Relaxed point defects in AgTaP4O13 (P212121)

Each is one defect in a periodic cell, named by the atoms that it adds and removes. Nearby atoms may have rearranged, and its site needn't be the most stable one. Unless it was free, the lattice is the bulk crystal's, which may come from another functional.

One interstitial Cl atom (Ag8ClO104P32Ta8, charge -1), loosely relaxed in r2SCAN:
153
Lattice="7.0985 -8.304 0 -7.0985 -8.304 0 0 0 -17.4578" pbc="T T T"
O 0.495 -5.654 -17.376
O 3.604 -6.41 -17.295
O -3.765 -6.701 -17.181
Ag -1.344 -10.705 -17.099
Ag -1.343 -2.117 -17.109
O 4.089 -8.812 -16.536
O -2.741 -8.884 -16.414
P 4.148 -7.399 -16.169
P -0.409 -14.058 -16.148
O 2.563 -11.685 -16.114
P -2.87 -7.46 -16.103
O 2.795 -3.37 -16.109
O 5.656 -6.94 -15.954
O -1.482 -6.745 -16.021
P -0.413 -5.514 -16.034
O -0.981 -12.736 -15.899
O 0.53 -1.113 -15.91
O 0.538 -9.456 -15.8
O 0.795 -14.477 -15.321
O 0.681 -6.398 -15.21
O -0.494 -4.309 -15.19
O 3.423 -6.998 -14.902
O -3.618 -7.133 -14.81
P 2.743 -11.659 -14.67
P 2.786 -3.345 -14.648
P 0.68 -1.263 -14.456
P 0.703 -9.61 -14.351
O 4.029 -10.99 -14.116
O -3.028 -11.07 -13.996
O 1.685 -2.386 -14.001
O 2.691 -13.022 -13.949
O 1.585 -10.86 -13.91
O 2.525 -4.67 -13.934
Ta 1.852 -6.512 -13.751
O -5.903 -8.31 -13.725
Ta -5.149 -6.5 -13.714
O -0.599 -1.664 -13.704
O -0.605 -9.94 -13.604
O 1.345 -8.429 -13.603
O 0.574 -14.058 -12.581
Ta -1.986 -2.332 -12.555
Ta -1.963 -10.653 -12.452
O 0.533 -5.814 -12.493
O -1.294 -12.493 -12.381
O -1.329 -4.173 -12.386
O 4.431 -8.826 -12.331
O -2.667 -8.846 -12.22
O 3.022 -6.811 -12.156
O -1.716 -6.608 -12.157
O 5.467 -6.637 -12.215
O -4.135 -6.887 -12.11
P -0.686 -13.765 -11.748
P -0.735 -5.436 -11.723
P 4.26 -7.486 -11.571
P -2.859 -7.5 -11.492
O 3.56 -11.181 -11.409
O -3.475 -11.217 -11.272
O -0.81 -1.971 -10.951
O -0.737 -10.323 -10.889
O -0.466 -13.698 -10.297
O -6.074 -8.617 -10.288
O 1.07 -8.608 -10.282
O -0.556 -5.328 -10.265
O 1.369 -2.838 -10.247
P 2.95 -11.624 -10.094
O 1.446 -11.132 -10.101
O 4.347 -7.584 -10.113
P 0.375 -1.605 -10.081
P -4.234 -11.608 -10.018
P 0.444 -9.903 -10.032
O -2.819 -7.559 -10.033
O 3.014 -13.047 -9.768
O 2.924 -4.709 -9.623
Ag -5.554 -6.598 -9.091
Ag 1.364 -6.481 -9.087
O 3.707 -10.696 -9.042
O -3.677 -10.601 -8.917
O -0.14 -1.844 -8.591
O -0.105 -10.081 -8.547
Ag -2.026 -14.233 -8.431
Ag -2.046 -5.827 -8.354
O -0.547 -7.675 -7.755
O 6.571 -7.774 -7.682
P 3.968 -10.858 -7.48
P -3.082 -10.834 -7.457
O 0.755 -13.307 -7.423
P -0.67 -9.096 -7.442
P -0.629 -0.902 -7.406
O -2.336 -12.079 -7.293
O -2.187 -9.528 -7.294
O 3.003 -6.907 -7.265
O 0.52 -4.833 -7.265
O 4.948 -9.634 -7.209
O -3.913 -6.973 -7.14
O -2.569 -3.842 -7.082
O 2.641 -10.437 -6.861
O -4.269 -10.577 -6.549
O 0.028 -9.554 -6.171
O 0.133 -1.418 -6.197
P 0.705 -13.313 -5.963
P 2.789 -6.958 -5.814
P 0.586 -4.946 -5.809
P -4.2 -6.981 -5.7
O 1.844 -14.182 -5.26
O -0.576 -13.896 -5.33
O 0.904 -11.942 -5.283
O 1.663 -5.991 -5.275
Ta 1.635 -10.139 -5.151
O -4.792 -8.305 -5.169
O 2.364 -8.321 -5.242
O -0.679 -5.447 -5.089
Ta -5.425 -10.146 -4.977
O 3.997 -6.512 -4.971
O 0.998 -3.667 -5.044
O -3.025 -6.657 -4.768
O 3.148 -10.831 -4.201
Ta -1.66 -14.332 -3.784
O -4.001 -10.717 -3.801
O 5.998 -7.904 -3.765
O -2.27 -12.468 -3.623
O -0.845 -7.817 -3.555
O 5.38 -10.258 -3.474
O -1.701 -10.085 -3.47
O 0.705 -9.727 -3.51
Ta -1.659 -6.032 -3.521
O 0.598 -1.337 -3.47
O -2.475 -4.27 -3.325
P -2.764 -11.154 -2.984
P 4.135 -11.139 -3.046
P 6.352 -9.138 -2.901
P -0.567 -9.154 -2.839
O -0.092 -13.966 -2.615
O -0.162 -5.544 -2.339
O 4.331 -6.403 -2.181
O -2.82 -6.642 -2.028
O 3.603 -10.841 -1.725
O -4.835 -8.106 -1.561
O 2.209 -5.366 -1.6
O 2.126 -13.861 -1.506
O -2.959 -11.189 -1.531
O 6.282 -8.925 -1.46
O 2.37 -7.905 -1.536
P 0.608 -13.409 -1.38
O -0.551 -9.114 -1.379
P -4.11 -6.873 -1.256
P 3.09 -6.655 -1.331
P 0.72 -4.879 -1.275
O 0.704 -3.419 -1.273
O 0.484 -11.971 -1.167
Ag -4.941 -10.082 -0.317
Ag 1.855 -9.98 -0.329
O 0.042 -14.307 -0.197
Cl -1.984 -4.422 -0.054

One interstitial Cl atom (Ag8ClO104P32Ta8, charge +1), loosely relaxed in r2SCAN:
153
Lattice="7.0985 -8.304 0 -7.0985 -8.304 0 0 0 -17.4578" pbc="T T T"
O -3.358 -6.425 -17.331
O 3.562 -6.437 -17.327
Ag -1.891 -2.415 -17.179
Ag -1.384 -10.6 -17.094
Cl -5.878 -8.723 -17.076
O -2.847 -8.807 -16.455
O 3.978 -8.746 -16.277
P -0.527 -13.918 -16.152
O 2.878 -11.592 -16.134
P -2.869 -7.382 -16.145
P 4.087 -7.299 -16.102
P -0.448 -5.608 -16.083
O 5.612 -6.865 -15.957
O -1.114 -4.313 -15.978
O 2.869 -3.704 -15.977
O -1.159 -12.626 -15.911
O 0.511 -9.457 -15.904
O -1.419 -6.843 -15.842
O 0.177 -1.206 -15.812
O 0.701 -14.263 -15.321
O 0.701 -5.889 -15.138
O -3.73 -6.955 -14.965
O 3.371 -6.705 -14.897
P 2.911 -11.517 -14.673
P -4.183 -11.662 -14.558
P 0.732 -9.506 -14.455
P 0.706 -1.224 -14.356
O -5.158 -10.437 -14.205
O -2.872 -11.097 -14.005
O 4.219 -11.003 -14.04
O 1.827 -10.565 -14.01
O 2.63 -12.855 -13.944
O -5.981 -8.168 -13.86
O 1.228 -8.191 -13.818
Ta -5.189 -6.329 -13.774
O -0.474 -9.952 -13.608
Ta 1.887 -6.365 -13.608
O 2.479 -4.479 -13.602
O -0.391 -1.821 -13.516
O 0.572 -14.031 -12.539
Ta -1.873 -10.576 -12.42
O -2.665 -8.796 -12.371
Ta -1.933 -2.341 -12.387
O 4.593 -8.785 -12.33
O -4.129 -6.837 -12.254
O 0.537 -5.826 -12.346
O -1.307 -4.192 -12.261
O -1.202 -12.396 -12.241
O 3.029 -6.898 -12.156
O 5.421 -6.509 -12.192
O -1.711 -6.605 -12.115
P -0.662 -13.718 -11.668
P -2.91 -7.499 -11.572
P -0.752 -5.467 -11.586
P 4.326 -7.476 -11.546
O 3.565 -11.09 -11.35
O -3.401 -11.072 -11.24
O -0.728 -10.111 -10.873
O -0.824 -2.01 -10.779
O -6.058 -8.633 -10.339
O 1.409 -2.856 -10.254
O -0.438 -13.738 -10.22
O 1.391 -11.125 -10.162
O 1.189 -8.573 -10.187
P 2.896 -11.598 -10.068
O -2.974 -7.623 -10.119
O 4.376 -7.581 -10.093
O -0.607 -5.402 -10.128
P -4.175 -11.594 -10.035
P 0.479 -9.832 -9.989
P 0.44 -1.619 -10.014
O 2.991 -13.035 -9.827
O 3.029 -4.723 -9.773
Ag -5.6 -6.6 -9.109
O 3.561 -10.679 -8.964
Ag 1.448 -6.469 -9.032
O -3.706 -10.649 -8.847
O -0.076 -10.076 -8.521
O 0.044 -1.825 -8.488
Ag -2.254 -5.977 -8.36
Ag 5.054 -5.926 -8.359
O 6.553 -7.766 -7.683
O -0.637 -7.694 -7.749
O 0.758 -13.234 -7.428
P -3.148 -10.865 -7.372
P 3.981 -10.891 -7.44
P -0.69 -9.115 -7.412
P -0.602 -0.887 -7.372
O 0.807 -4.804 -7.317
O -2.496 -12.153 -7.157
O 4.995 -9.687 -7.247
O -2.177 -9.614 -7.241
O -4.165 -7.24 -7.22
O 3.05 -7.064 -7.238
O -2.548 -3.9 -7.15
O 2.736 -10.46 -6.678
O -4.318 -10.486 -6.475
O 0.042 -9.543 -6.148
O 0.095 -1.34 -6.095
P 0.746 -13.289 -5.97
P 0.773 -4.947 -5.866
P -4.274 -7.062 -5.766
P 2.874 -7.022 -5.782
O 1.959 -14.113 -5.325
O -0.475 -13.985 -5.323
O 1.944 -5.847 -5.263
O -0.482 -5.633 -5.269
O 0.875 -11.937 -5.243
Ta 1.599 -10.129 -5.07
O 2.282 -8.29 -5.139
O -2.94 -6.745 -5.064
O -4.872 -8.263 -4.997
O 4.159 -6.727 -4.986
O 0.938 -3.654 -5.041
Ta -5.49 -10.129 -4.898
O 3.005 -10.837 -3.971
O -2.292 -12.504 -3.864
Ta -1.593 -14.351 -3.802
Ta -1.647 -6.065 -3.811
O -2.355 -4.249 -3.775
O -4.063 -10.77 -3.743
O 5.276 -10.164 -3.576
O -0.935 -7.857 -3.607
O -1.753 -10.126 -3.507
O 6.143 -7.863 -3.547
O 0.637 -9.732 -3.432
O 0.559 -1.446 -3.307
P -2.759 -11.263 -3.093
P 4.216 -11.257 -3.129
P -0.667 -9.166 -2.841
P 6.295 -9.208 -2.809
O -0.095 -13.746 -2.602
O -0.27 -5.53 -2.467
O -2.979 -6.463 -2.314
O 4.298 -6.299 -2.216
O 3.96 -11.346 -1.688
O -2.83 -11.474 -1.636
O 2.545 -8.049 -1.594
O 2.058 -5.545 -1.59
O 2.089 -13.706 -1.387
O 6.043 -9.154 -1.373
O -0.738 -9.057 -1.386
P 3.109 -6.72 -1.371
P 0.569 -13.24 -1.335
O -4.798 -7.935 -1.342
P -4.051 -6.647 -1.277
P 0.579 -5.049 -1.303
O 0.508 -11.806 -1.062
O 0.557 -3.613 -1.029
Ag -4.542 -10.706 -0.399
Ag 2.036 -10.012 -0.397
O -0.068 -14.154 -0.201
O 0.122 -5.955 -0.074

One interstitial Cl atom (Ag8ClO104P32Ta8, atomic moments summing to 0.9 μB), loosely relaxed in r2SCAN:
153
Lattice="7.0985 -8.304 0 -7.0985 -8.304 0 0 0 -17.4578" pbc="T T T"
O 3.644 -6.418 -17.365
Ag -1.488 -2.346 -17.183
Ag -1.173 -10.613 -17.132
Cl -5.796 -8.603 -17.055
O -2.825 -8.955 -16.348
O 4.003 -8.746 -16.349
P -0.544 -13.905 -16.243
P -2.921 -7.504 -16.192
P -0.5 -5.709 -16.206
O -1.249 -12.632 -16.084
P 4.131 -7.311 -16.137
O 2.664 -3.353 -16.094
O 3.139 -11.597 -15.974
O -1.454 -6.946 -15.951
O -1.151 -4.422 -16.009
O 0.695 -9.599 -15.921
O 5.641 -6.861 -15.932
O 0.711 -14.101 -15.41
O 0.716 -6.046 -15.358
O -0.499 -1.551 -15.279
O -3.787 -6.971 -15.062
O 3.384 -6.727 -14.945
P 2.707 -3.189 -14.637
P 3.06 -11.583 -14.517
P 0.837 -9.601 -14.459
P 0.395 -1.242 -14.176
O 1.736 -2.076 -14.077
O -3.043 -11.016 -14.045
O -6.194 -8.099 -14.007
O 2.702 -12.935 -13.857
O 1.932 -10.614 -13.92
Ta -5.27 -6.389 -13.856
O 4.315 -11.072 -13.765
O 1.252 -8.248 -13.849
Ta 1.841 -6.367 -13.756
O 2.341 -4.462 -13.84
O -0.425 -10.083 -13.698
O -0.288 -1.581 -12.828
O 0.502 -13.99 -12.623
O 0.403 -5.91 -12.555
Ta -1.905 -10.582 -12.542
O -2.457 -8.712 -12.493
O -1.409 -12.473 -12.382
O -4.252 -7.041 -12.345
O 2.979 -6.778 -12.248
O 5.421 -6.628 -12.18
O -1.958 -6.346 -12.166
O 4.372 -8.815 -12.099
Ta -1.917 -2.296 -12.105
O -1.126 -4.081 -11.994
P -0.742 -13.72 -11.757
P -2.943 -7.495 -11.668
P -0.741 -5.51 -11.602
P 4.189 -7.402 -11.517
O -3.453 -10.88 -11.294
O 3.574 -11.217 -11.134
O -0.733 -10.27 -10.956
O -0.506 -13.643 -10.309
O -6.233 -8.484 -10.348
O -0.994 -1.953 -10.345
O 1.18 -8.733 -10.23
O -2.985 -7.677 -10.219
O -0.459 -5.733 -10.179
O 1.386 -2.678 -10.233
P -4.19 -11.429 -10.08
O 1.325 -11.284 -10.101
O 4.131 -7.326 -10.057
P 0.428 -9.967 -10.028
P 2.831 -11.701 -9.899
O 3.004 -4.565 -9.854
P 0.391 -1.487 -9.897
O 2.973 -13.126 -9.606
Ag 1.359 -14.849 -9.079
Ag 1.626 -6.54 -9.126
O -3.661 -10.534 -8.867
O 3.333 -10.721 -8.758
O -0.194 -10.141 -8.571
Ag -2.103 -14.125 -8.389
Ag -2.199 -6.06 -8.416
O 0.292 -1.623 -8.312
O -0.605 -7.746 -7.73
O 6.464 -7.649 -7.615
O 0.823 -13.103 -7.39
P -3.182 -10.824 -7.378
O 5.055 -9.69 -7.374
P -0.657 -9.169 -7.407
O 0.875 -4.838 -7.404
P 4.04 -10.905 -7.347
P -0.595 -0.773 -7.305
O -2.602 -12.151 -7.176
O -4.169 -7.209 -7.211
O 2.979 -7.186 -7.199
O -2.147 -9.642 -7.13
O -2.438 -3.907 -7.146
O -4.368 -10.43 -6.507
O 2.955 -10.456 -6.379
O 0.165 -9.615 -6.204
P 0.793 -4.934 -5.952
O 0.009 -1.183 -5.969
P 0.761 -13.23 -5.936
P -4.267 -7.045 -5.755
P 2.852 -7.027 -5.747
O -0.522 -13.868 -5.363
O -0.457 -5.64 -5.371
O 1.898 -14.152 -5.297
O 1.979 -5.781 -5.287
O 0.888 -3.606 -5.164
O 0.954 -11.925 -5.14
O -2.947 -6.664 -5.06
O -4.819 -8.266 -4.982
O 2.241 -8.237 -5
O 4.171 -6.72 -5.015
Ta -5.523 -10.102 -4.908
Ta 1.631 -10.106 -4.94
Ta -1.614 -5.943 -3.856
O -2.285 -4.096 -3.91
Ta -1.606 -14.286 -3.821
O -2.341 -12.458 -3.826
O -4.148 -10.807 -3.751
O 2.939 -10.788 -3.687
O 5.209 -9.99 -3.605
O 6.241 -7.76 -3.598
O -1.87 -10.071 -3.47
O -1.007 -7.782 -3.541
O 0.517 -9.701 -3.419
O 0.532 -1.44 -3.3
P -2.85 -11.234 -3.063
P 4.296 -11.192 -3.091
P -0.774 -9.114 -2.815
P 6.297 -9.102 -2.84
O -0.15 -13.622 -2.635
O -0.162 -5.375 -2.621
O 4.287 -6.336 -2.274
O -2.866 -6.14 -2.324
O -3.858 -8.406 -1.881
O -5.23 -6.288 -1.671
O -2.974 -11.449 -1.602
O 4.292 -11.388 -1.637
O 2.073 -5.582 -1.594
O 2.567 -8.084 -1.549
P -3.826 -6.985 -1.502
P 0.736 -13.521 -1.398
O -0.813 -9.064 -1.353
O 6.035 -9.002 -1.41
P 3.127 -6.746 -1.377
P 0.615 -5.01 -1.361
O 1.209 -12.195 -1.024
O 0.67 -3.593 -1.008
Ag -4.446 -10.228 -0.484
O -0.138 -14.232 -0.281
Ag 2.366 -10.159 -0.318
O -0.008 -5.966 -0.248
O -3.384 -6.676 -0.014

One interstitial N atom (Ag8NO104P32Ta8, charge -3), loosely relaxed in r2SCAN:
153
Lattice="7.0985 -8.304 0 -7.0985 -8.304 0 0 0 -17.4578" pbc="T T T"
O -3.195 -6.541 -17.276
Ag -1.804 -10.799 -17.169
Ag -1.586 -2.611 -17.136
O -4.149 -11.722 -16.154
O 4.264 -9.059 -16.237
O -3.013 -8.92 -16.238
P 4.269 -7.601 -16.156
P -0.467 -14.033 -16.105
O 2.846 -11.755 -16.065
P -2.898 -7.474 -16.085
P -0.541 -5.782 -16.081
O 0.49 -9.6 -15.901
O 5.653 -7.011 -15.754
O -1.227 -4.516 -15.825
O 0.471 -1.177 -15.803
O -1.143 -12.781 -15.718
O -1.393 -7.059 -15.698
O 0.758 -5.983 -15.31
O 0.662 -14.411 -15.076
O 3.287 -7.055 -15.097
O -3.733 -6.911 -14.917
P -4.131 -11.645 -14.707
P 2.914 -11.618 -14.617
P 0.756 -9.579 -14.467
P 0.8 -1.283 -14.381
O -2.858 -11.067 -14.04
O 4.263 -11.135 -14.025
O 1.948 -10.513 -13.994
O 1.858 -2.4 -14.041
O 2.723 -4.658 -13.93
O 2.567 -12.875 -13.793
O 1.133 -8.224 -13.834
Ta 1.964 -6.445 -13.815
O -5.778 -8.323 -13.681
Ta -5.168 -6.423 -13.686
O -0.388 -10.103 -13.564
O -0.389 -1.772 -13.52
Ta -1.852 -10.664 -12.471
O 0.673 -5.758 -12.512
O -2.535 -8.834 -12.368
Ta -1.851 -2.376 -12.444
O 0.659 -14.127 -12.309
O -1.209 -12.507 -12.274
O 4.562 -8.857 -12.33
O 3.08 -6.922 -12.294
O -1.206 -4.21 -12.265
O -3.98 -6.853 -12.166
O -1.541 -6.647 -12.181
O 5.493 -6.63 -12.149
P -0.582 -5.495 -11.678
P -0.654 -13.786 -11.607
P -2.738 -7.523 -11.575
P 4.302 -7.529 -11.583
O 3.652 -11.179 -11.334
O -3.444 -11.132 -11.343
O -0.769 -10.268 -10.82
O -0.751 -1.992 -10.806
O 1.116 -8.618 -10.299
O 1.426 -11.153 -10.223
O -6 -8.625 -10.223
O -0.387 -5.467 -10.221
O 1.46 -2.849 -10.181
O -0.571 -13.72 -10.141
P -4.115 -11.592 -10.06
P 2.933 -11.627 -10.075
O -2.689 -7.65 -10.119
O 4.248 -7.607 -10.127
P 0.466 -9.896 -10.023
P 0.471 -1.619 -9.985
O 3.085 -4.712 -9.751
O 2.991 -13.051 -9.747
Ag 1.397 -14.805 -8.959
O 3.539 -10.672 -8.966
O -3.502 -10.619 -8.967
Ag 1.565 -6.542 -9.007
O 0.023 -10.099 -8.509
O -0.014 -1.858 -8.49
Ag -2.072 -5.956 -8.397
Ag 5.022 -5.917 -8.232
O -0.51 -7.708 -7.763
O 6.56 -7.78 -7.727
P 3.999 -10.903 -7.453
P -3.115 -10.789 -7.423
P -0.576 -9.122 -7.395
P -0.637 -0.893 -7.383
O 0.551 -13.218 -7.272
O 4.945 -9.641 -7.269
O 0.943 -4.834 -7.306
O -2.087 -9.583 -7.247
O 3.088 -7.095 -7.205
O -4.036 -6.941 -7.202
O -2.416 -3.871 -7.232
O -2.536 -12.091 -7.112
O 2.76 -10.586 -6.652
O -4.36 -10.33 -6.696
O 0.148 -9.535 -6.137
O 0.03 -1.359 -6.11
P 0.588 -13.262 -5.8
P 0.881 -4.958 -5.847
P 3.01 -7.041 -5.726
P -4.253 -6.884 -5.742
O 1.898 -14.03 -5.271
O -0.429 -5.516 -5.268
O -4.893 -8.167 -5.168
O 1.972 -5.937 -5.223
O -0.591 -13.912 -5.116
O 0.824 -11.876 -5.145
O 2.443 -8.364 -5.126
O 1.156 -3.631 -5.087
Ta 1.688 -10.155 -4.982
Ta -5.435 -10.044 -4.992
O 4.294 -6.713 -5.025
O -2.978 -6.6 -4.934
O 3.104 -10.941 -3.951
O -3.911 -10.478 -3.977
O -2.583 -12.51 -3.823
O -0.908 -7.969 -3.799
Ta -1.52 -6.109 -3.72
O -1.545 -10.328 -3.542
O 5.331 -10.135 -3.534
O -2.177 -4.243 -3.515
Ta -1.707 -14.272 -3.446
O 0.756 -9.681 -3.372
O 6.107 -7.82 -3.372
O 0.612 -1.376 -3.42
P -2.82 -11.171 -3.106
P 4.301 -11.24 -3.019
P -0.639 -9.195 -2.884
P -0.72 -0.889 -2.796
O 0.163 -13.832 -2.724
O 0.084 -5.741 -2.571
O 3.694 -6.83 -2.543
O -2.482 -6.525 -2.155
O -3.137 -11.134 -1.688
O -1.791 -13.562 -1.59
O 4.004 -11.082 -1.594
O -4.462 -7.851 -1.587
O 2.576 -13.546 -1.507
O -0.826 -9.003 -1.454
P -0.247 -13.295 -1.306
P 2.906 -6.996 -1.269
P -3.84 -6.523 -1.347
O -0.795 -0.98 -1.332
P 0.57 -5.176 -1.238
O 0.021 -11.845 -1.106
O 2.076 -8.19 -1.132
O 2.072 -5.634 -1.083
O 0.381 -3.75 -1.015
Ag 1.839 -10.518 -0.489
N 0.122 -14.279 -0.084
Ag -6.126 -8.2 -0.144
O -0.19 -6.069 -0.136
O 3.915 -6.842 -0.031

One interstitial N atom (Ag8NO104P32Ta8, charge -1), loosely relaxed in r2SCAN:
153
Lattice="7.0985 -8.304 0 -7.0985 -8.304 0 0 0 -17.4578" pbc="T T T"
O 0.171 -14.186 -17.351
O 3.265 -6.576 -17.279
Ag -1.342 -10.572 -17.149
Ag -1.646 -2.355 -17.011
O -1.633 -12.712 -16.328
O -2.871 -8.927 -16.339
O 3.886 -8.852 -16.282
P -2.768 -7.473 -16.198
P -0.787 -13.886 -16.101
O 2.878 -11.624 -16.073
P 3.973 -7.403 -16.112
O 5.473 -6.947 -16.146
P -0.441 -5.705 -16.101
O -1.239 -4.485 -16.056
O 0.593 -9.396 -15.952
O 2.667 -3.47 -16.016
O -1.275 -7.043 -15.858
O 0.387 -1.379 -15.878
O -4.936 -6.371 -15.817
N -3.677 -6.692 -15.126
O 0.716 -5.837 -15.135
O 3.348 -6.805 -14.864
O 0.017 -13.954 -14.834
P -4.232 -11.56 -14.587
P 2.904 -11.512 -14.615
P 0.786 -9.437 -14.497
P 0.716 -1.233 -14.452
O -2.836 -11.129 -14.091
O 4.265 -11.084 -14.007
O -5.115 -10.378 -13.988
O 1.988 -10.339 -14.029
O -6.08 -8.134 -13.948
Ta -5.298 -6.303 -13.915
O 2.438 -12.728 -13.817
O 1.107 -8.1 -13.806
O -0.41 -10.024 -13.72
O 2.523 -4.473 -13.687
Ta 1.887 -6.314 -13.59
O -0.371 -1.809 -13.507
Ta -1.823 -10.582 -12.534
O -2.58 -8.792 -12.525
O 4.625 -8.748 -12.368
O -4.13 -6.874 -12.386
Ta -1.86 -2.302 -12.412
O 0.66 -14.097 -12.31
O -1.128 -12.375 -12.297
O 0.563 -5.763 -12.315
O -1.699 -6.566 -12.196
O 5.406 -6.45 -12.168
O -1.275 -4.153 -12.189
O 3.025 -6.893 -12.147
P -2.925 -7.501 -11.727
P -0.626 -13.688 -11.642
P 4.344 -7.456 -11.562
P -0.759 -5.469 -11.581
O -3.353 -11.045 -11.308
O 3.619 -11.011 -11.31
O -0.685 -10.055 -10.962
O -0.773 -1.947 -10.759
O -2.953 -7.677 -10.272
O -0.578 -13.609 -10.168
O 1.407 -11.078 -10.19
O -6.064 -8.524 -10.249
O 1.495 -2.732 -10.239
P -4.103 -11.537 -10.087
P 2.917 -11.547 -10.077
O 1.184 -8.536 -10.106
O 4.38 -7.605 -10.109
O -0.625 -5.483 -10.117
P 0.468 -9.806 -10.015
P 0.472 -1.538 -9.993
O 2.991 -12.984 -9.823
O 3.02 -4.671 -9.82
Ag 1.379 -14.732 -9.145
Ag 1.507 -6.444 -9.025
O 3.52 -10.65 -8.907
O -3.51 -10.645 -8.905
O -0.147 -10.105 -8.572
Ag -2.295 -6.126 -8.476
O 0.08 -1.804 -8.465
Ag 5.057 -5.954 -8.374
O -0.583 -7.756 -7.61
O 6.567 -7.772 -7.575
P 4.057 -10.958 -7.444
P -3.096 -10.91 -7.394
P -0.626 -9.196 -7.363
O 0.66 -13.187 -7.269
O -4.251 -7.22 -7.322
O 0.882 -4.873 -7.284
O -2.4 -3.955 -7.28
P -0.57 -0.906 -7.329
O 5.03 -9.722 -7.223
O 3.165 -7.009 -7.163
O -2.483 -12.21 -7.141
O -2.118 -9.681 -7.124
O 2.862 -10.639 -6.557
O -4.337 -10.543 -6.595
O 0.184 -9.708 -6.178
O 0.123 -1.394 -6.063
P -4.258 -7.094 -5.859
P 0.735 -13.31 -5.817
P 0.801 -5.001 -5.833
P 2.945 -7.032 -5.712
O 1.933 -14.23 -5.299
O -2.896 -6.722 -5.257
O 2.393 -8.359 -5.157
O 1.91 -5.951 -5.191
O -0.488 -5.606 -5.246
O -0.473 -13.954 -5.106
O -4.74 -8.338 -5.086
O 1.009 -12.007 -5.034
Ta 1.718 -10.184 -4.995
O 1.014 -3.702 -5.028
Ta -5.4 -10.183 -4.946
O 4.167 -6.699 -4.844
O -3.94 -10.821 -3.865
O 3.132 -10.738 -3.811
Ta -1.705 -6.135 -3.849
O -0.974 -7.942 -3.735
O -2.41 -4.315 -3.7
Ta -1.573 -14.429 -3.588
O -2.282 -12.604 -3.485
O 6.138 -7.972 -3.499
O -1.647 -10.259 -3.44
O 0.692 -9.704 -3.428
O -1.61 -2.028 -3.426
O 0.722 -1.436 -3.333
P 4.312 -11.3 -2.997
P -2.776 -11.25 -2.946
P -0.64 -9.174 -2.867
P -0.628 -0.973 -2.741
O -3.091 -6.643 -2.528
O -0.367 -5.684 -2.443
O -0.095 -14.004 -2.335
O 4.294 -6.492 -2.059
O 2.01 -5.667 -1.715
O 4.085 -11.379 -1.552
O 2.449 -8.183 -1.642
O -3.068 -11.19 -1.512
O -0.719 -8.97 -1.422
P 2.998 -6.86 -1.356
O 2.181 -13.882 -1.303
O -4.786 -8.123 -1.324
P -4.009 -6.886 -1.333
P 0.549 -5.148 -1.349
O -0.734 -0.893 -1.288
P 0.681 -13.402 -1.156
O 0.532 -3.703 -1.151
O 0.61 -11.943 -1.064
Ag 2.102 -10.155 -0.367
Ag -5.107 -10.213 -0.265
O -3.011 -6.689 -0.119
O 0.199 -6.019 -0.073
